Relaxed point defects in Lu2ZnSe4 (P63mc)

Each is one defect in a periodic cell, named by the atoms that it adds and removes. Nearby atoms may have rearranged, and its site needn't be the most stable one. Unless it was free, the lattice is the bulk crystal's, which may come from another functional.

One Se vacancy (Lu24Se47Zn12), relaxed in r2SCAN+rVV10:
83
Lattice="0 0 12.9531 11.9474 6.8978 0 -11.9474 6.8978 0" pbc="T T T"
Zn -3.953 2.295 0.822
Zn -7.956 9.192 0.827
Zn 0.018 9.174 0.822
Se -6.016 3.481 1.585
Se -1.927 3.502 1.588
Se 1.93 3.484 1.554
Se -7.903 6.833 1.624
Se -0.014 6.815 1.588
Se 7.979 6.813 1.574
Se -5.886 10.326 1.624
Se -2.04 10.368 1.585
Se 2.072 10.377 1.574
Se -3.977 6.895 1.764
Se 3.998 6.895 1.752
Se 0.01 13.783 1.752
Lu 0.003 2.32 3.227
Lu -9.914 5.735 3.236
Lu 1.975 5.736 3.227
Lu 6.006 5.718 3.236
Lu -5.921 5.679 3.265
Lu -1.991 5.748 3.331
Lu -3.896 9.186 3.265
Lu 3.993 9.209 3.257
Lu -1.996 12.631 3.257
Se -1.924 1.115 4.827
Se -7.937 4.622 4.833
Se 0.027 4.583 4.829
Se 3.993 4.611 4.801
Se -9.961 8.032 4.801
Se 2.055 8.006 4.827
Se 5.943 7.997 4.817
Se -3.989 11.461 4.833
Se 0.028 11.548 4.817
Se -3.992 4.674 4.87
Se -2.061 8.018 4.87
Zn -4.688 7.305 5.602
Zn -11.913 6.894 5.855
Zn 4.003 6.87 5.855
Lu -3.977 2.332 6.31
Lu -0.026 9.176 6.31
Lu 3.922 2.334 6.395
Zn -0.023 4.612 7.306
Zn 7.983 4.62 7.323
Zn 3.973 11.47 7.323
Se -2.045 3.4 8.046
Se -7.954 6.974 8.011
Se 0.016 6.969 8.046
Se 7.971 6.986 8.043
Se -6.034 10.299 8.011
Se -1.916 10.327 8.041
Se 1.918 10.297 8.043
Se 6.028 10.291 8.041
Se 2.057 3.411 8.06
Se -4.008 6.913 8.091
Se -11.932 6.895 8.238
Se 3.992 6.886 8.238
Lu -3.99 4.625 9.65
Lu -2.018 8.041 9.65
Lu -2.007 1.162 9.723
Lu 4.007 4.572 9.737
Lu -9.921 8.04 9.737
Lu -5.952 8.035 9.681
Lu 1.972 8.055 9.723
Lu 6.004 8.061 9.726
Lu 0.004 11.463 9.726
Se -3.975 2.336 11.287
Se 0.016 2.253 11.29
Se -5.933 5.768 11.281
Se -2.042 5.777 11.265
Se 2.039 5.757 11.29
Se 5.949 5.765 11.306
Se 3.987 9.149 11.304
Se -7.933 9.178 11.296
Se -3.979 9.151 11.281
Se -0.028 9.172 11.287
Se -1.947 12.666 11.304
Se 1.964 12.659 11.306
Zn 0.006 0.003 12.322
Zn -3.985 6.899 12.32
Zn 3.983 6.892 12.322
Lu -7.942 4.603 12.835
Lu -0.02 4.61 12.822
Lu -3.975 11.475 12.835
